Relaxed surfaces of CdMgHf2N4 (P2/c)

Miller indices refer to the conventional cell with roughly a = 5.7 Å, b = 6.4 Å, c = 5.7 Å, beta = 111.8°. A slab's termination, or an adsorbate's site, needn't be the most stable one. Unless it was free, the lattice is the bulk crystal's, which may come from another functional.

A (121) slab (10 Cd, 20 Hf, 10 Mg and 40 N atoms), relaxed in r2SCAN:
80
Lattice="8.9338 0 0 0.0012 9.5478 0 0 0 24.1209" pbc="T T F"
Cd 2.199 6.033 7.382
Cd 4.495 8.28 7.412
N 8.922 1.324 7.52
N 2.226 3.348 7.517
N 6.696 3.453 7.642
N 4.513 5.741 7.646
N 8.879 5.682 7.648
Mg 6.716 5.752 7.618
N 2.178 8.585 7.635
Mg 8.917 8.583 7.592
N 4.47 1.417 7.656
Hf 8.93 3.541 7.75
N 6.755 8.632 7.657
Hf 2.291 1.188 7.753
Hf 6.651 1.217 7.759
Hf 4.462 3.592 7.765
N 6.695 6.14 9.735
N 8.929 8.157 9.728
N 2.354 0.998 9.827
N 6.589 1.075 9.823
Cd 0.001 1.151 9.839
Cd 2.234 3.688 9.825
N 4.564 3.728 9.831
N 8.824 3.747 9.825
Hf 0.005 6.01 9.752
Hf 4.461 6.019 9.822
Hf 2.263 8.307 9.808
Hf 6.674 8.31 9.762
Mg 4.473 1.137 9.86
Mg 6.691 3.598 9.855
N 2.237 6.178 9.916
N 4.474 8.172 9.909
N 4.462 1.356 11.992
N 6.694 3.386 11.983
Hf 2.246 1.181 12.065
Hf 6.693 1.172 12.055
N 0.01 1.388 12.138
N 2.241 3.418 12.129
Hf 0.01 3.602 12.066
Hf 4.457 3.592 12.056
N 0.096 5.731 12.067
N 4.378 5.757 12.054
Mg 2.233 5.96 12.066
Cd 6.703 6.004 12.057
Cd 0.002 8.317 12.064
Mg 4.471 8.361 12.055
N 2.326 8.564 12.067
N 6.608 8.59 12.054
N 2.23 6.149 14.212
N 4.467 8.144 14.205
N 2.139 1.046 14.29
N 6.813 1.027 14.296
Cd 4.469 1.086 14.296
Mg 0.013 1.175 14.266
Mg 2.231 3.636 14.261
Cd 6.702 3.622 14.282
N 0.114 3.699 14.297
N 4.349 3.776 14.294
Hf 4.441 6.014 14.313
Hf 2.244 8.302 14.299
Hf 0.03 6.012 14.359
N 6.709 6.165 14.392
N 0.009 8.181 14.386
Hf 6.7 8.311 14.369
Hf 2.241 1.181 16.356
Hf 6.707 1.232 16.371
Hf 0.052 3.557 16.362
Hf 4.412 3.586 16.368
N 0.007 1.321 16.479
N 2.233 3.357 16.465
N 4.526 5.736 16.486
Mg 6.721 5.739 16.529
N 8.883 5.69 16.464
N 2.191 8.581 16.475
N 6.759 8.64 16.473
Mg 8.922 8.569 16.503
N 4.477 1.425 16.604
N 6.715 3.45 16.601
Cd 2.21 6.041 16.709
Cd 4.506 8.289 16.739

A (10-1) slab (6 Cd, 12 Hf, 6 Mg and 24 N atoms), relaxed in r2SCAN:
48
Lattice="6.314 0 0 0 6.3203 0 0 0 27.3499" pbc="T T F"
Cd 3.935 0.782 7.37
N 5.553 2.4 7.545
N 2.331 5.495 7.48
Mg 0.796 3.957 7.701
Hf 0.758 0.818 7.798
Hf 3.972 3.922 7.802
N 2.298 2.443 7.927
N 5.59 5.454 7.921
N 0.707 0.865 9.845
N 4.016 3.873 9.865
Cd 2.378 5.539 9.949
Mg 5.516 2.369 10.046
Hf 2.381 2.375 10.09
Hf 5.511 5.527 10.089
N 3.997 0.852 10.316
N 0.738 3.893 10.277
N 2.426 2.437 12.312
N 5.457 5.458 12.266
Cd 0.791 0.79 12.507
Hf 3.945 0.8 12.474
Hf 0.789 3.939 12.459
Mg 3.943 3.945 12.545
N 5.469 2.432 12.652
N 2.425 5.462 12.686
N 3.886 0.858 14.664
N 0.841 3.888 14.698
Mg 2.368 2.376 14.805
Cd 5.519 5.53 14.843
Hf 5.522 2.381 14.89
Hf 2.365 5.52 14.876
N 3.885 3.883 15.038
N 0.854 0.862 15.084
N 2.314 5.468 17.034
N 5.573 2.428 17.072
Hf 0.8 0.793 17.261
Hf 3.93 3.946 17.26
Mg 0.794 3.951 17.304
Cd 3.933 0.781 17.401
N 2.294 2.447 17.485
N 5.604 5.455 17.505
N 0.721 0.866 19.429
N 4.012 3.877 19.423
Hf 2.339 2.398 19.548
Mg 5.515 2.363 19.649
Hf 5.552 5.503 19.551
N 0.758 3.921 19.805
N 3.979 0.825 19.87
Cd 2.375 5.539 19.98

A (011) slab (6 Cd, 12 Hf, 6 Mg and 24 N atoms), relaxed in r2SCAN:
48
Lattice="5.7229 0 0 -2.2407 8.2273 0 0 0 26.1319" pbc="T T F"
Cd -1.934 8.095 7.411
N 1.173 1.983 7.653
Mg 1.988 4.013 7.687
N 2.894 5.999 7.664
N 4.113 0.683 8.562
N 0.217 4.762 8.64
Hf -0.494 2.633 8.704
Hf 1.259 6.749 8.721
Hf 2.318 1.434 9.349
N 3.284 3.466 9.272
Hf 4.09 5.549 9.358
N -0.63 7.542 9.463
N 0.496 2.34 10.476
N 2.133 6.258 10.497
Cd 5.168 0.23 10.58
Mg 1.061 4.411 10.635
Cd 3.925 3.181 11.529
N -0.915 5.326 11.604
Mg -0.008 7.278 11.566
N 2.955 1.074 11.651
Hf 1.188 1.909 12.563
N 1.852 4.074 12.578
Hf 2.954 6.035 12.557
N -2.027 8.122 12.703
N 1.028 6.849 13.429
Hf 4.01 0.708 13.575
N -0.611 2.669 13.554
Hf 0.053 4.835 13.569
N 2.156 1.417 14.528
N 4.009 5.67 14.481
Cd 3.039 3.563 14.603
Mg -0.992 7.693 14.566
Mg 0.181 2.333 15.496
N 4.831 0.486 15.635
Cd 1.796 6.513 15.552
N 0.746 4.404 15.656
N -0.369 7.429 16.669
Hf 2.874 1.195 16.774
Hf -1.076 5.31 16.783
N 3.681 3.277 16.86
Hf 1.736 4.111 17.427
Hf 3.465 8.222 17.411
N 1.024 1.982 17.492
N 2.852 6.061 17.57
Mg 4.976 2.731 18.445
N 4.071 0.745 18.468
N 0.068 4.76 18.479
Cd 0.935 6.876 18.721

A (110) slab (6 Cd, 12 Hf, 6 Mg and 24 N atoms), relaxed in r2SCAN:
48
Lattice="5.7238 0 0 2.2403 8.2267 0 0 0 26.1338" pbc="T T F"
Cd 3.434 3.877 7.444
N 4.294 1.761 7.663
N 2.517 5.97 7.656
Mg 7.33 7.956 7.662
N 5.534 7.187 8.518
Hf 2.601 1.156 8.704
N 1.545 3.082 8.697
Hf 6.628 5.182 8.721
N 0.678 0.279 9.267
Hf 3.734 6.404 9.324
Hf 5.417 2.326 9.39
N 4.705 4.422 9.469
N 3.529 1.613 10.479
N 1.842 5.519 10.493
Mg 2.528 3.505 10.603
Cd 6.465 7.581 10.607
Cd 1.339 0.572 11.539
N 6.1 2.679 11.632
Mg 5.332 4.681 11.556
N 4.399 6.617 11.633
Hf 2.574 5.93 12.544
Hf 4.311 1.84 12.587
N 3.264 3.805 12.562
N 7.273 7.943 12.73
N 6.415 5.14 13.403
Hf 1.413 3.016 13.547
N 2.46 1.051 13.572
Hf 5.39 7.152 13.589
N 5.348 2.177 14.502
N 3.565 6.466 14.501
Mg 0.391 0.174 14.578
Cd 4.385 4.284 14.594
Mg 3.196 1.351 15.531
Cd 1.499 5.501 15.527
N 6.122 7.564 15.641
N 2.195 3.243 15.655
N 1.019 0.433 16.664
Hf 6.03 2.529 16.744
Hf 4.23 6.678 16.809
N 5.046 4.576 16.867
N 4.179 1.773 17.437
Hf 3.122 3.7 17.43
Hf 7.06 7.901 17.412
N 2.43 5.895 17.615
N 1.43 3.095 18.471
Mg 6.358 5.126 18.472
N 5.447 7.113 18.477
Cd 2.29 0.979 18.69
